Relaxed structures from a DFT study of the gas-phase reaction RuO4 + Si(NH2)4 → RuO3(NHSi(NH2)3)(OH); second reactant: a molecular model of an amino group, surface modeled: silicon nitride

They can include metastable forms and fragments. Learned potentials proposed many of the starting structures.

A free molecule (8 H, 4 N, 4 O, 1 Ru and 1 Si atoms, singlet), relaxed in ωB97X-D3(BJ):
18
pbc="F F F"
Ru -1.628 -1.068 1.013
N -0.082 -0.788 -0.029
H 0.267 -1.678 -0.361
Si 0.756 0.729 -0.387
N 1.239 1.36 1.128
H 1.829 2.178 1.154
H 0.595 1.35 1.904
N 2.197 0.438 -1.245
H 3.034 0.126 -0.782
H 2.198 0.254 -2.235
N -0.252 1.585 -1.475
H 0.113 2.414 -1.92
H -1.23 1.691 -1.254
O -1.046 -2.896 0.432
H -1.819 -3.318 0.036
O -1.353 -1.441 2.598
O -1.699 0.617 0.976
O -3.119 -1.552 0.448
